Relaxed surfaces of IrLa7O12 (R-3)

Miller indices refer to the conventional cell with roughly a = 10.5 Å, c = 10.6 Å. A slab's termination, or an adsorbate's site, needn't be the most stable one. Unless it was free, the lattice is the bulk crystal's, which may come from another functional.

A (0001) slab (6 Ir, 42 La and 72 O atoms), relaxed in r2SCAN:
120
Lattice="10.6102 0 0 0 18.3774 0 0 0 25.8921" pbc="T T F"
Ir 10.582 18.362 8.288
O 8.753 0.232 8.538
O 1.112 1.435 8.496
O 0.691 16.662 8.526
O 9.027 4.469 8.588
O 2.291 5.636 8.624
O 9.874 8.351 8.615
O 3.717 13.583 8.626
O 7.532 14.766 8.599
O 4.672 17.517 8.618
O 6.067 7.264 9.123
O 3.199 9.514 9.109
La 10.598 6.211 9.224
O 6.57 10.832 9.151
La 5.302 15.234 9.209
La 6.245 0.545 9.506
La 2.718 3.619 9.465
La 1.742 14.22 9.531
La 6.987 5.189 9.56
La 3.719 7.302 9.558
La 7.776 8.808 9.583
La 0.88 9.745 9.59
La 4.376 11.488 9.591
La 7.923 12.641 9.63
La 9.564 2.612 9.652
La 8.904 16.139 9.695
La 2.743 17.986 9.671
O 4.159 1.578 10.148
O 7.152 2.72 10.195
O 4.658 4.69 10.161
O 1.767 12.01 10.222
O 9.448 10.889 10.27
O 9.954 14.033 10.255
O 0.691 4.026 10.475
O 3.169 15.773 10.497
O 6.771 16.931 10.512
O 8.58 6.477 10.607
O 1.318 7.708 10.598
O 5.99 13.437 10.651
Ir 5.312 3.003 11.165
Ir 10.602 12.304 11.245
O 9.779 2.061 11.942
O 3.913 7.472 11.924
O 2.206 18.057 11.938
O 7.495 8.832 11.955
O 4.523 11.274 11.957
O 9.214 16.633 11.977
O 5.996 1.205 12.113
O 3.41 3.337 12.072
O 6.505 4.491 12.11
O 0.669 10.491 12.147
O 1.25 13.804 12.149
O 8.698 12.604 12.193
La 0.839 3.755 12.822
La 0 0 12.946
La 8.124 6.596 12.875
La 1.648 8.049 12.878
La 5.305 9.189 12.946
La 6.151 12.928 12.92
La 2.828 15.759 12.863
La 6.93 17.229 12.859
La 3.68 1.149 13.033
La 7.782 2.618 13.029
La 4.459 5.449 12.972
La 8.962 10.328 13.014
La 2.486 11.781 13.018
La 9.771 14.622 13.07
O 9.361 4.574 13.743
O 1.912 5.774 13.699
O 9.941 7.887 13.745
O 4.105 13.886 13.782
O 7.2 15.04 13.821
O 4.614 17.172 13.779
O 1.396 1.745 13.915
O 6.087 7.103 13.935
O 3.115 9.546 13.937
O 8.404 0.32 13.954
O 6.697 10.905 13.968
O 0.832 16.317 13.951
Ir 0.008 6.073 14.647
Ir 5.298 15.374 14.727
O 4.621 4.941 15.241
O 9.293 10.67 15.294
O 2.03 11.901 15.285
O 3.839 1.446 15.38
O 7.442 2.604 15.395
O 9.919 14.351 15.417
O 0.656 4.344 15.637
O 1.162 7.489 15.622
O 8.843 6.368 15.67
O 5.952 13.688 15.731
O 3.458 15.658 15.698
O 6.451 16.799 15.745
La 7.867 0.392 16.221
La 1.706 2.238 16.197
La 1.046 15.765 16.24
La 2.687 5.737 16.262
La 6.234 6.889 16.301
La 9.73 8.633 16.303
La 2.835 9.57 16.309
La 6.892 11.075 16.334
La 3.624 13.189 16.332
La 8.868 4.158 16.362
La 7.892 14.759 16.427
La 4.365 17.833 16.386
La 5.308 3.144 16.683
O 4.041 7.546 16.742
La 0.013 12.167 16.668
O 7.411 8.863 16.783
O 4.544 11.114 16.77
O 5.938 0.861 17.274
O 3.078 3.611 17.293
O 6.893 4.794 17.266
O 0.736 10.027 17.277
O 8.319 12.741 17.268
O 1.583 13.909 17.304
O 9.92 1.716 17.366
O 9.498 16.943 17.396
O 1.858 18.145 17.354
Ir 0.028 0.016 17.604

A (0001) slab (3 Ir, 21 La and 36 O atoms), relaxed in r2SCAN with the first 20 atoms held:
60
Lattice="10.6102 0 0 5.3051 9.1887 0 0 0 25.2021" pbc="T T F"
O 11.367 4.071 11.237
O 8.452 6.498 11.237
O 12.012 7.809 11.237
O 4.137 1.597 11.536
O 7.159 2.784 11.536
O 4.619 4.808 11.536
La 9.702 2.419 12.189
La 14.274 7.192 12.189
La 7.854 8.766 12.189
La 6.213 0.644 12.323
La 2.756 3.486 12.323
La 6.946 5.059 12.323
La 10.61 6.126 12.256
O 8.756 0.279 12.976
O 1.168 1.466 12.976
O 5.991 7.444 12.976
O 9.209 4.443 13.275
O 12.768 5.754 13.275
O 9.853 8.181 13.275
Ir 0 0 13.965
O 8.342 0.453 7.967
O 1.527 1.738 7.967
O 6.047 6.998 7.967
O 9.299 4.463 8.397
O 12.705 5.822 8.397
O 9.826 8.092 8.397
La 0 0 8.628
La 11.505 3.807 8.83
La 8.155 6.51 8.83
La 12.171 8.06 8.83
La 3.567 1.022 8.859
La 7.942 2.578 8.859
La 4.407 5.589 8.859
O 5.943 1.377 9.631
O 3.526 3.354 9.631
O 6.446 4.458 9.631
O 9.845 1.948 10
O 14.611 7.552 10
O 7.374 8.878 10
Ir 5.305 3.063 10.605
O 6.003 0.983 14.757
O 3.155 3.498 14.757
O 6.757 4.707 14.757
O 9.918 1.727 15.003
O 14.766 7.726 15.003
O 7.146 8.925 15.003
La 8.906 3.986 15.492
La 13.315 5.719 15.492
La 9.61 8.672 15.492
La 8.014 0.445 15.664
La 1.684 2.026 15.664
La 6.218 6.718 15.664
La 5.305 3.063 15.997
O 3.688 1.402 16.582
O 7.552 2.493 16.582
O 11.31 4.395 16.636
O 4.675 5.293 16.582
O 8.762 6.385 16.636
O 11.759 7.597 16.636
Ir 10.61 6.126 16.913

A (21-34) slab (5 Ir, 35 La and 60 O atoms), relaxed in r2SCAN:
100
Lattice="7.0146 0 0 2.0199 23.0319 0 0 0 24.4464" pbc="T T F"
O 2.469 10.578 7.928
La 2.83 17.775 8.03
O 2.518 0.611 8.122
O 7.18 7.243 8.059
La 2.358 8.052 8.072
La 4.703 11.003 8.075
O 6.437 12.782 8.108
O 2.448 15.393 8.068
O 4.969 18.879 8.082
La 7.287 14.92 8.163
O 5.377 3.474 8.262
O 7.407 17.561 8.309
La 4.494 21.32 8.331
O 6.78 21.64 8.251
La 4.731 1.275 8.379
La 7.231 5.021 8.419
O 2.571 5.773 8.366
Ir 6.955 19.544 8.428
O 1.921 19.926 8.418
O 4.586 8.843 8.535
La 3.765 4.516 9.876
La 1.58 11.203 9.938
O 3.964 12.348 9.897
La 6.194 8.142 10.017
O 5.74 15.141 9.973
O 6.203 0.663 10.065
La 1.471 1.426 10.141
O 1.325 3.805 10.067
O 1.506 8.752 10.12
Ir 5.932 13.03 10.106
O 3.43 17.184 10.091
O 6.034 20.088 10.125
O 6.191 10.942 10.194
O 7.973 13.681 10.213
La 3.367 14.68 10.176
O 5.831 5.8 10.341
La 5.748 17.67 10.301
O 3.628 21.994 10.349
O 3.756 2.088 10.381
La 8.221 21.403 10.38
O 2.986 5.679 11.942
O 4.725 8.399 12.018
O 7.237 17.085 12.049
O 2.425 10.62 12.096
O 5.244 13.382 12.086
La 4.738 20.895 12.106
La 5.246 1.602 12.175
La 0.622 4.554 12.193
Ir 4.995 6.295 12.223
La 2.497 17.811 12.223
O 2.318 20.222 12.168
La 2.353 8.037 12.253
La 4.743 10.988 12.271
La 7.271 14.728 12.34
O 2.677 15.4 12.278
O 0.55 1.971 12.35
O 5.264 4.192 12.428
O 4.772 18.538 12.397
O 6.765 22.241 12.36
O 7.003 6.911 12.504
O 4.158 6.79 14.105
O 6.234 10.503 14.065
O 1.367 13.628 14.098
La 3.789 14.22 14.067
La 6.261 17.953 14.146
O 4.036 21.942 14.233
O 3.798 1.649 14.253
O 1.469 3.839 14.326
La 1.504 11.164 14.306
O 5.976 15.534 14.322
La 8.643 20.943 14.27
Ir 6.077 22.593 14.341
La 3.795 4.448 14.429
O 1.65 8.786 14.38
O 3.786 11.928 14.381
O 8.579 18.438 14.355
O 6.025 0.243 14.549
La 1.395 1.387 14.509
O 6.27 20.482 14.473
La 6.224 8.075 14.571
O 5.403 3.748 15.912
La 2.759 7.57 16.027
O 3.074 15.697 16.028
Ir 5.054 16.079 16.018
O 7.418 6.817 16.081
La 5.259 11.315 16.067
La 7.515 14.303 16.115
O 4.603 18.062 16.137
O 4.612 9.116 16.184
O 5.229 13.983 16.195
O 7.471 11.98 16.325
La 4.723 20.702 16.284
O 5.572 22.84 16.339
La 5.286 1.588 16.371
La 0.617 4.539 16.374
O 2.81 5.348 16.387
O 7.04 16.743 16.364
La 2.165 17.848 16.417
O 2.546 20.229 16.378
O 0.505 2.013 16.518

A (31-42) slab (5 Ir, 35 La and 60 O atoms), relaxed in r2SCAN:
100
Lattice="7.0146 0 0 2.9748 20.8138 0 0 0 28.1658" pbc="T T F"
O 2.627 15.377 7.815
O 3.706 1.296 8.153
La 7.616 20.172 8.65
O 3.805 5.286 8.977
La 1.554 1.036 9.104
O 7.521 7.291 9.316
O 5.472 19.787 9.253
O 6.192 0.976 9.472
La 4.669 3.082 9.476
Ir 2.793 15.049 9.513
La 1.586 5.229 9.676
La 5.24 6.957 9.723
O 7.559 11.215 9.724
O 4.028 13.525 9.834
O 3.793 8.878 9.858
O 2.38 2.992 10.025
O 6.307 4.696 10.237
La 1.437 9.208 10.237
La 5.271 11.329 10.243
O 7.987 15.217 10.307
O 7.826 19.503 10.845
La 8.728 12.881 11.008
La 5.522 15.009 11.203
O 5.977 9.3 11.374
O 1.536 0.676 11.46
O 3.277 10.812 11.626
La 8.736 17.14 11.642
La 5.489 19.229 11.617
O 6.293 12.829 11.663
O 3.159 15.121 11.769
La 6.231 0.367 11.876
Ir 4.015 8.857 11.916
O 4.717 2.363 11.972
O 1.682 4.97 11.975
O 6.421 17.091 12.035
O 4.835 6.898 12.092
La 2.364 2.715 12.44
O 3.201 18.916 12.36
O 1.972 8.53 12.498
La 6.239 4.796 12.623
O 8.747 12.926 13.365
O 6.994 2.665 13.479
La 2.767 6.468 13.451
La 6.604 8.507 13.622
O 5.533 14.883 13.635
O 4.192 4.252 13.888
La 2.748 10.769 14.028
Ir 4.995 2.294 14.083
O 7.31 6.288 14.111
O 4.234 8.733 14.063
La 6.482 12.701 14.083
La 3.202 14.633 14.138
O 8.73 16.669 14.103
O 5.654 19.114 14.054
O 5.797 0.335 14.278
O 7.431 10.519 14.531
La 6.36 16.894 14.544
O 2.995 1.922 14.686
La 3.183 18.933 14.715
O 4.218 12.475 14.801
La 6.726 20.606 15.542
La 0.611 1.873 15.726
O 3.978 16.871 15.668
O 2.749 6.486 15.806
O 6.544 8.311 16.131
O 8.129 18.504 16.074
O 5.273 2.225 16.194
Ir 8.949 16.544 16.249
O 4.267 20.431 16.191
La 3.759 4.22 16.29
O 2.791 10.281 16.397
La 7.475 6.173 16.549
La 4.228 8.262 16.524
O 6.671 12.572 16.502
O 2.672 14.59 16.54
O 1.439 3.912 16.706
O 6.987 16.102 16.792
La 7.442 10.393 16.963
La 4.236 12.521 17.158
O 5.138 5.899 17.321
O 4.977 10.185 17.859
La 7.694 14.073 17.923
La 4.513 16.193 17.929
O 6.657 20.706 17.929
O 0.594 1.596 18.141
O 1.922 11.876 18.332
O 9.172 16.524 18.308
O 5.405 14.186 18.442
La 7.724 18.445 18.442
La 4.363 20.172 18.49
La 5.32 1.505 18.69
O 3.797 3.611 18.694
Ir 3.156 10.352 18.653
O 7.492 5.614 18.913
O 5.443 18.111 18.85
La 1.421 3.552 19.061
O 9.159 20.116 19.189
La 5.348 5.229 19.516
O 6.283 3.291 20.013
O 3.322 10.024 20.351
